Relaxed structures: amorphous Ge41As26Se20Te13

A learned potential made each cell by melting and quenching, and DFT then relaxed it at 0 K.

A cell of the glass, with its volume free (26 As, 41 Ge, 20 Se and 13 Te atoms), relaxed in r2SCAN+rVV10:
100
Lattice="13.9541 0 0 0 13.9541 0 0 0 13.9541" pbc="T T T"
Ge 6.125 12.492 0
Te 5.512 1.04 0.074
Te 10.696 9.323 0.216
As 9.274 2.442 0.438
As 0.854 11.177 0.428
Ge 13.952 8.656 0.467
Ge 1.677 2.822 0.707
Ge 2.984 10.066 0.667
As 8.423 12.75 0.766
Se 1.996 0.34 1.245
Te 4.022 4.014 1.296
As 6.545 9.094 1.629
Ge 8.704 10.41 1.571
Ge 5.017 11.053 1.659
Ge 13.004 0.603 1.818
Ge 11.823 4.985 1.848
Se 11.805 12.515 1.847
Se 2.27 8.081 1.867
Ge 11.243 2.558 1.992
As 0.044 5.538 2.792
Se 10.112 6.135 2.995
Se 12.744 8.918 3.051
Ge 3.325 0.333 3.233
As 0.429 3.164 3.161
Ge 4.325 2.565 3.399
Se 9.801 10.415 3.717
Ge 4.788 12.368 3.743
As 7.133 13.084 3.695
Se 1.503 11.187 3.826
Ge 0.968 8.856 3.925
Ge 6.424 9.091 4.076
Se 10.481 2.309 4.194
Te 6.831 3.072 4.168
Se 13.34 0.105 4.497
Ge 2.386 3.478 4.614
As 3.185 5.766 4.618
Ge 11.351 7.486 4.634
Ge 7.783 11.005 4.797
Se 7.376 7.09 4.95
Ge 1.704 0.24 5.147
As 13.083 5.698 5.063
Ge 12.767 2.463 5.272
As 4.306 9.096 5.379
Ge 7.698 0.791 5.517
Ge 1.179 6.884 5.531
As 4.445 11.489 6.058
As 1.956 11.862 6.098
As 11.592 11.425 6.494
Te 5.175 1.123 6.605
Se 1.824 2.218 6.593
As 4.352 5.37 6.691
Ge 5.733 7.39 6.682
Ge 6.336 3.654 6.917
As 12.648 9.186 6.859
Se 7.861 10.522 7.123
Te 9.991 5.87 7.215
Se 1.213 7.115 7.937
As 13.249 12.587 7.988
Ge 2.132 9.463 8.078
As 9.697 11.785 8.058
Ge 11.091 7.991 8.322
Te 8.684 1.306 8.428
Ge 2.646 5.124 8.69
Ge 13.781 10.284 8.801
Te 6.758 6.757 9.026
Ge 4.914 0.547 9.147
Se 12.158 2.92 9.47
Ge 10.995 4.988 9.492
As 2.888 13.187 9.502
Ge 10.116 9.902 9.585
Se 3.851 9.179 9.794
As 1.319 1.067 9.874
Ge 4.293 6.704 9.917
Se 12.397 6.828 10.009
As 11.953 12.802 10.113
Te 6.935 13.228 10.331
Ge 10.017 2.225 10.411
Te 4.804 2.874 10.357
As 12.238 10.436 10.808
As 9.026 4.436 10.856
Se 8.256 9.635 11.03
Se 1.201 4.463 11.08
Ge 13.943 13.549 11.344
Ge 2.38 2.424 11.822
As 5.37 11.52 11.82
Ge 6.958 1.666 11.862
As 3.402 13.05 11.932
Se 0.954 8.014 12.025
As 1.379 11.556 12.01
Ge 9.593 7.796 12.097
Ge 3.176 8.927 12.293
As 9.52 12.687 12.502
Ge 10.312 1.057 12.615
Te 4.41 6.519 12.599
Te 12.97 1.415 12.983
Ge 1.644 5.781 13.096
Ge 9.733 4.595 13.184
Ge 11.717 11.776 13.44
Se 11.989 5.439 13.461
Te 8.021 6.447 13.857

A cell of the glass, with its volume free (26 As, 41 Ge, 20 Se and 13 Te atoms), relaxed in r2SCAN+rVV10:
100
Lattice="13.9699 0 0 0 13.9699 0 0 0 13.9699" pbc="T T T"
Ge 4.983 0.612 0.234
As 7.303 1.409 0.386
As 13.687 3.215 0.38
As 5.864 4.471 0.716
As 5.836 8.644 0.746
Se 9.989 9.733 0.836
Te 5.022 12.004 0.753
Ge 8.715 13.395 0.97
Ge 12.743 8.588 1.139
Ge 0.138 5.52 1.179
Te 10.722 1.099 1.285
As 2.436 6.431 1.419
As 3.21 1.774 1.512
Ge 1.464 9.006 1.648
Ge 12.252 12.911 1.86
Ge 6.311 6.495 2.036
Te 10.203 4.801 2.157
Ge 1.514 12.725 2.238
As 4.78 3.303 2.61
Se 13.942 0.418 2.843
Se 0.054 10.839 2.892
Ge 9.1 8.989 2.973
Ge 8.541 6.554 3.077
Ge 3.244 5.1 3.297
Se 3.298 9.58 3.315
Ge 8.718 12.458 3.296
As 13.561 6.776 3.421
Se 7.316 10.502 3.556
Ge 2.985 11.959 4.035
Se 5.02 6.524 4.067
Ge 10.472 1.706 4.25
Ge 11.853 5.156 4.219
As 10.929 12.003 4.275
Se 8.299 0.537 4.476
Te 11.142 9.412 4.466
Te 5.095 13.369 4.713
Se 13.523 3.477 4.818
Ge 1.184 5.307 4.777
Ge 1.168 9.438 4.82
Se 8.234 6.178 5.402
Ge 2.784 1.151 5.605
As 1.598 11.637 6.021
Te 12.473 0.413 6.087
Se 4.242 3.063 6.073
Se 4.691 9.015 6.249
As 10.43 5.645 6.282
As 10.015 3.217 6.683
Ge 10.906 12.402 6.785
Ge 3.562 10.911 7.239
Ge 5.463 12.484 7.229
Ge 1.603 5.671 7.273
As 12.481 10.48 7.274
Se 7.444 11.187 7.457
Se 8.052 0.69 7.934
Ge 12.17 2.414 7.892
As 0.15 7.527 8.003
Te 10.402 9.031 8.037
Te 2.253 0.276 8.141
Se 3.771 5.911 8.349
Ge 4.801 2.758 8.373
Ge 4.648 8.11 8.43
As 0.741 3.762 8.597
Ge 5.726 0.472 8.669
Ge 8.627 2.961 8.698
As 6.642 4.417 8.692
Ge 9.198 12.514 8.67
As 12.29 6.037 8.86
Te 7.104 8.052 9.345
Ge 2.628 2.457 9.616
Te 3.009 9.838 9.556
Te 13.256 11.395 9.581
Te 11.366 0.704 9.884
As 11.197 7.809 10.207
As 1.166 7.478 10.267
As 13.918 5.161 10.509
Ge 9.994 11.022 10.732
Ge 13.269 9.071 10.85
Ge 9.529 2.26 10.893
As 5.805 13.577 10.976
Se 6.528 4.321 11.093
Ge 6.772 6.665 11.504
As 2.093 1.01 11.818
Ge 12.871 3.139 11.926
Se 7.619 10.753 11.916
Ge 7.87 0.638 12.016
As 4.524 1.445 11.955
Se 10.574 3.999 12.148
Se 2.753 4.555 12.053
As 4.857 7.753 12.629
Ge 9.235 12.601 12.614
Se 8.763 6.923 12.78
As 3.305 11.534 12.758
Te 13.3 12.617 13.018
Ge 13.621 9.984 13.146
As 2.093 9.464 13.274
Ge 1.972 2.78 13.545
Se 12.95 6.758 13.485
Ge 8.04 9.026 13.59
Ge 3.991 5.715 13.682
Ge 1.799 13.202 13.751

A cell of the glass, with its volume free (26 As, 41 Ge, 20 Se and 13 Te atoms), relaxed in r2SCAN+rVV10:
100
Lattice="13.9098 0 0 0 13.9098 0 0 0 13.9098" pbc="T T T"
As 7.084 10.209 0.093
Se 13.212 4.426 0.242
As 12.946 12.813 0.309
Ge 9.459 6.54 0.597
Te 11.696 7.921 0.622
As 0.351 0.946 0.692
Te 3.256 12.034 0.686
Te 2.433 6.678 1.143
Ge 5.402 8.707 1.09
Te 10.605 1.042 1.235
Se 6.282 6.575 1.649
Se 0.455 9.66 1.787
Ge 4.471 4.862 1.912
As 8.58 10.626 2.042
Ge 1.97 13.73 2.099
Ge 13.24 6.093 2.216
As 7.509 12.836 2.206
As 12.758 2.063 2.382
Ge 12.599 11.301 2.44
Se 3.69 1.359 2.757
Te 7.566 3.466 2.753
Ge 9.161 5.577 2.893
Se 4.881 9.645 3.24
Ge 9.363 0.079 3.302
Se 1.233 4.389 3.599
As 11.387 4.835 3.612
Ge 7.22 9.425 3.734
As 0.425 12.655 3.723
Ge 5.805 12.59 4.146
Ge 13.204 0.781 4.444
Ge 8.213 7.264 4.458
Ge 8.745 2.084 4.725
As 10.554 12.326 4.746
Ge 4.785 5.194 4.776
Se 13.768 7.792 4.889
Ge 2.99 1.411 5.025
As 1.773 11.321 5.232
Ge 11.717 6.608 5.259
Ge 1.322 5.929 5.398
Se 10.11 8.341 5.494
As 0.791 2.342 5.583
Se 3.364 7.047 5.649
Se 6.877 10.763 5.765
As 3.474 13.068 5.905
As 11.363 0.379 6.032
Te 6.938 0.542 6.029
Ge 9.163 4.147 6.315
Te 6.799 6.19 6.336
Ge 8.68 12.361 6.333
Te 4.33 3.049 6.485
Ge 0.327 11.326 7.281
Se 11.446 3.371 7.467
As 12.258 5.617 7.535
Ge 12.84 13.279 7.743
As 0.768 1.062 7.779
Ge 0.836 5.387 7.809
Te 12.592 9.389 8.105
As 2.897 13.736 8.175
Se 7.961 3.311 8.366
Se 5.151 8.669 8.63
As 2.406 11.371 8.55
Ge 9.197 1.134 8.794
Ge 9.192 11.883 8.793
Ge 0.915 3.206 9.058
Te 10.574 6.855 9.107
Ge 1.488 7.451 9.191
Se 4.792 4.815 9.256
As 8.722 9.54 9.371
As 7.343 13.358 9.465
Ge 10.165 4.094 9.677
Ge 3.87 6.996 9.753
As 11.505 12.733 9.765
As 4.866 1.494 10.116
Ge 3.145 3.289 10.19
Ge 6.412 9.619 10.533
Ge 12.296 10.448 10.528
Ge 1.857 11.923 10.824
Te 12.944 3.112 10.854
Se 1.054 0.186 11.145
Se 9.683 1.615 11.27
Se 0.546 6.768 11.396
Se 7.021 7.256 11.404
Se 4.246 11.969 11.37
Ge 9.953 9.741 11.489
Ge 12.393 0.417 11.716
Te 6.446 3.008 11.732
As 0.655 10.015 11.716
Ge 8.117 13.748 11.734
Ge 4.684 6.766 12.069
As 4.198 0.331 12.243
Ge 11.756 5.838 12.472
As 2.695 3.295 12.604
Te 9.718 12.019 12.881
Ge 1.291 5.212 13.012
Se 9.581 4.632 13.13
Ge 8.428 8.33 13.087
Ge 4.734 4.519 13.244
As 6.439 0.818 13.32
As 3.535 8.484 13.443
Ge 0.825 11.173 13.908

A cell of the glass, with its volume free (26 As, 41 Ge, 20 Se and 13 Te atoms), relaxed in r2SCAN+rVV10:
100
Lattice="13.9979 0 0 0 13.9979 0 0 0 13.9979" pbc="T T T"
Ge 7.124 11.742 0.168
As 9.263 13.299 0.168
Se 10.249 8.627 0.263
Te 12.45 0.938 0.471
As 2.781 4.87 0.585
Se 0.658 8.317 0.567
As 1.478 2.778 0.741
Ge 3.8 1.649 0.819
As 7.808 5.929 0.818
Se 12.591 11.109 1.141
Ge 0.02 13.05 1.344
Ge 12.103 6.961 1.588
Ge 3.214 11.757 1.723
Ge 9.886 3.024 1.765
Ge 10.48 11.97 1.84
Ge 10.001 5.451 1.887
Ge 1.65 6.573 1.914
As 9.031 9.977 1.944
Ge 5.542 11.035 2.127
Ge 4.31 3.754 2.151
Te 5.38 8.429 2.281
Ge 6.604 4.589 2.501
Te 7.588 2.177 2.604
Ge 11.473 1.417 2.826
Te 4.11 0.084 3.021
As 13.822 5.373 3.042
Ge 0.744 3.047 3.071
Se 1.838 10.355 3.101
Ge 2.965 8.232 3.27
As 12.217 8.641 3.62
Se 0.297 13.296 3.702
Se 10.386 13.407 3.712
Ge 9.809 8.648 3.84
Ge 9.211 6.268 4.008
Ge 13.386 1.426 4.502
Te 3.032 3.452 4.495
Se 6.924 5.842 4.525
Ge 5.767 11.733 4.562
As 7.145 13.717 5.205
Ge 0.169 6.082 5.379
As 3.187 0.617 5.52
Te 2.506 7.36 5.721
As 12.461 7.744 5.917
Te 6.313 9.464 5.858
Te 3.444 11.782 5.92
Ge 10.557 6.205 6.049
Ge 8.925 9.351 6.043
Se 9.631 2.613 6.352
As 6.01 3.314 6.428
As 13.702 3.805 6.377
Ge 5.457 0.944 6.608
As 10.092 11.406 6.623
Ge 11.347 4.147 7.126
Ge 3.777 4.372 7.173
As 8.191 12.849 7.263
Se 12.17 0.222 7.517
Se 9.006 7.413 7.476
Se 0.149 11.22 7.669
Ge 9.854 0.699 7.801
Ge 5.242 10.995 7.928
As 7.255 4.024 8.423
Ge 0.586 3.929 8.678
Se 4.11 8.828 8.671
Te 2.715 2.44 8.765
Ge 12.6 12.382 9.045
As 0.813 6.303 9.143
Ge 10.413 11.286 9.065
Te 5.476 0.229 9.157
Ge 1.512 10.097 9.426
As 11.21 4.452 9.538
Se 5.343 5.245 9.477
As 12.348 6.687 9.523
Ge 7.239 2.011 9.919
As 6.152 9.226 9.89
As 9.527 1.064 10.217
As 12.997 3.001 10.288
Se 2.481 12.136 10.342
Te 10.091 9.08 10.356
As 8.832 12.645 10.44
Ge 6.437 6.933 10.971
Se 8.626 5.984 11.161
As 1.594 5.806 11.401
As 13.793 9.88 11.475
Te 12.834 13.4 11.471
Ge 4.222 4.113 11.602
As 12.116 6.39 11.997
Ge 5.292 10.272 11.99
Se 6.459 2.759 12.154
As 13.639 4.442 12.243
Ge 10.488 12.346 12.246
Ge 0.198 7.626 12.345
Ge 1.738 11.208 12.443
Ge 11.382 10.062 12.531
Se 5.546 12.603 12.497
Ge 8.183 4.386 12.925
Se 3.276 9.389 12.917
Te 4.97 6.325 12.984
Se 7.193 9.512 13.23
Se 10.037 2.949 13.262
Ge 2.095 13.151 13.963

A cell of the glass, with its volume free (26 As, 41 Ge, 20 Se and 13 Te atoms), relaxed in r2SCAN+rVV10:
100
Lattice="13.8469 0 0 0 13.8469 0 0 0 13.8469" pbc="T T T"
As 6.234 10.701 0.184
As 0.425 7.871 0.364
Se 0.286 3.754 0.45
Ge 9.241 5.713 0.515
Se 2.348 11.832 0.471
Ge 8.381 3.346 0.897
Ge 5.559 6.077 0.858
Ge 11.437 6.828 1.055
Ge 2.639 8.435 1.2
Ge 7.488 13.332 1.312
Se 9.53 11.904 1.438
Ge 11.336 13.476 1.42
Se 2.664 1.479 1.597
Te 5.932 3.606 1.738
Se 7.582 7.114 1.723
As 3.322 6.208 1.894
As 11.419 2.059 1.969
Ge 13.585 10.44 2.337
Ge 3.162 13.095 2.331
As 13.508 12.865 2.361
As 5.823 10.103 2.543
Se 11.995 5.475 3.038
As 9.421 2.96 3.103
As 1.985 9.704 3.2
Ge 8.17 0.865 3.311
As 5.366 12.431 3.265
Se 11.863 9.29 3.608
As 8.106 10.057 3.708
As 13.079 2.199 3.843
Ge 13.018 7.231 4.196
Se 1.492 7.632 4.33
Te 2.881 3.925 4.502
As 2.034 13.71 4.571
As 13.363 13.699 4.641
Te 5.654 6.832 4.709
Ge 6.169 0.975 4.911
Se 9.634 13.702 4.927
Ge 3.697 1.6 5.29
As 4.789 11.233 5.448
Ge 8.216 11.871 5.439
Ge 7.529 8.449 5.513
As 9.477 6.976 5.798
Te 11.671 2.613 6.013
Se 0.798 10.59 6.19
Te 7.018 3.065 6.281
Ge 2.632 12.074 6.291
Se 12.692 6.226 6.442
As 6.269 12.884 6.553
Ge 11.349 8.549 6.8
Ge 0.188 1.86 7.044
Ge 3.056 4.526 7.025
Ge 4.533 6.538 7.015
Se 9.859 11.214 7.112
Se 3.342 8.523 7.514
Se 6.749 9.383 7.613
Ge 3.568 1.907 7.82
Ge 1.004 5.831 7.782
Ge 12.865 10.875 7.868
Ge 8.936 6.251 8.083
Ge 5.982 2.199 8.462
Se 9.691 4.124 8.729
Te 3.447 12.928 8.682
Ge 8.746 9.92 8.822
Te 13.071 13.626 8.795
Se 0.082 3.642 8.867
Te 6.406 6.573 9.048
As 10.378 8.014 9.074
Ge 2.054 7.546 9.404
Te 9.595 0.514 9.582
As 0.189 9.323 9.576
As 6.971 0.235 9.694
Ge 2.154 2.658 9.768
Ge 5.757 4.153 9.864
Ge 1.292 13.05 10.296
As 3.409 4.626 10.541
Ge 12.22 8.097 10.818
Te 7.678 10.799 10.965
Ge 9.194 4.169 11.105
As 13.341 5.908 11.189
Se 3.44 10.066 11.323
Ge 1.109 10.743 11.423
As 1.134 1.316 11.602
Ge 6.773 1.338 11.891
As 6.887 3.783 11.965
Se 9.286 6.41 11.978
Ge 9.66 13.083 12.01
Te 11.202 2.928 12.137
As 1.49 6.943 12.222
Se 4.827 0.03 12.519
Se 5.454 7.084 12.55
Te 11.21 9.694 12.575
As 3.97 3.839 12.79
Te 12.248 13.422 12.807
Ge 3.112 1.558 13.065
Ge 7.47 8.618 13.093
Ge 12.326 5.046 13.278
As 8.568 1.056 13.531
Ge 13.601 10.123 13.586
Ge 3.928 10.017 13.658
Ge 2.154 5.141 13.78

A cell of the glass, with its volume free (26 As, 41 Ge, 20 Se and 13 Te atoms), relaxed in r2SCAN+rVV10:
100
Lattice="13.9156 0 0 0 13.9156 0 0 0 13.9156" pbc="T T T"
Ge 9.322 13.908 0.103
Se 13.853 10.11 0.701
Ge 6.749 9.904 0.81
Se 1.273 4.427 0.856
Se 11.998 6.614 0.909
Se 8.698 8.691 1.24
As 3.279 11.881 1.195
Te 10.212 2.408 1.422
Ge 10.252 10.565 1.496
Ge 4.257 7.134 1.63
Ge 1.8 6.568 1.693
Ge 13.687 8.078 1.895
As 4.807 2.228 2.021
Se 5.962 5.544 2.173
Se 9.059 12.513 2.21
Ge 5.083 10.726 2.408
As 1.158 1.237 2.531
Ge 13.008 13.756 2.498
As 3.391 0.09 2.582
Se 6.914 1.651 3.004
As 11.335 1.385 3.61
Te 4.136 8.71 3.694
Se 11.228 9.983 3.73
Se 3.637 3.141 3.939
Ge 12.885 11.705 3.935
As 12.832 3.381 4.082
Se 1.279 6.081 4.096
Te 1.238 10.453 4.209
Se 5.918 12.09 4.194
Ge 5.076 5.039 4.36
Ge 13.476 8.164 4.431
Te 10.307 6.305 4.774
As 3.786 12.998 4.841
Te 7.486 8.582 4.866
Te 0.655 1.718 5.104
Ge 6.72 1.877 5.37
As 8.726 12.283 5.461
Ge 3.108 6.108 5.691
As 8.938 0.844 5.933
As 6.872 4.329 5.886
Ge 11.837 4.686 6.117
Ge 5.664 10.12 6.178
Se 12.717 12.589 6.224
As 4.771 0.801 6.467
Ge 9.257 7.943 6.625
Se 2.716 8.184 6.903
Ge 0.512 10.591 7.009
Ge 10.542 11.767 7.017
As 3.023 4.138 7.165
Se 13.254 6.298 7.25
As 7.452 11.353 7.434
As 11.097 9.414 7.473
Se 2.5 11.975 7.602
As 5.897 7.147 7.783
As 5.407 4.613 7.881
Ge 6.447 13.499 7.907
Te 10.449 3.589 7.996
As 8.414 1.001 8.314
As 13.518 1.243 8.441
As 8.209 6.634 8.477
Ge 3.887 1.953 8.977
Ge 10.038 13.114 9.032
Ge 2.712 7.468 9.189
Ge 2.199 5.072 9.287
Ge 13.698 5.324 9.41
Ge 12.488 3.205 9.541
Ge 5.314 10.138 9.547
Ge 1.672 0.875 9.777
As 10.726 9.411 9.914
Ge 1.974 12.313 9.931
As 5.017 7.681 10.026
Te 13.592 11.036 10.116
As 12.207 13.829 10.075
Te 5.239 13.83 10.242
Ge 8.67 8.125 10.397
Ge 0.993 8.709 10.501
Te 6.97 3.865 10.661
As 9.592 11.429 10.83
Ge 3.246 3.629 11.035
Ge 7.344 10.281 11.009
Ge 3.64 10.979 11.289
Se 9.334 1.611 11.4
Ge 11.643 1.939 11.484
As 13.801 6.725 11.481
Te 9.709 6.248 11.915
Ge 5.367 2.099 11.994
Ge 6.048 6.125 11.969
Te 1.415 2.034 12.141
Se 2.376 9.225 12.352
Ge 11.727 7.821 12.558
Se 3.94 5.148 12.771
Ge 8.384 3.272 12.999
As 6.961 11.687 13.093
As 4.603 12.511 13.053
Ge 11.8 10.477 13.317
Ge 13.222 4.837 13.456
Se 5.101 8.455 13.744
Se 6.938 1.332 13.817
Ge 12.496 2.26 13.816
Te 12.589 13.381 13.868
